Relaxed structures from a DFT study of the gas-phase protolysis SiH2Cl2 + (CH3)3CNH2 → SiH2ClNHC(CH3)3 + HCl

They can include metastable forms and fragments. Learned potentials proposed many of the starting structures.

A free molecule (4 C, 1 Cl, 12 H, 1 N and 1 Si atoms, singlet), relaxed in ωB97X-D3(BJ):
19
pbc="F F F"
C 0.027 -1.369 0.589
H -1.045 -1.585 0.447
H 0.222 -1.256 1.667
H 0.59 -2.241 0.225
C 0.45 -0.114 -0.179
C 0.151 -0.292 -1.675
H 0.435 0.614 -2.236
H 0.715 -1.141 -2.094
H -0.923 -0.47 -1.836
C 1.948 0.143 0.031
H 2.171 0.265 1.102
H 2.26 1.063 -0.491
H 2.55 -0.69 -0.363
N -0.295 1.044 0.347
H -0.015 1.91 -0.093
Si -1.833 1.063 1.069
H -1.907 0.2 2.265
H -2.137 2.476 1.381
Cl -3.365 0.382 -0.157
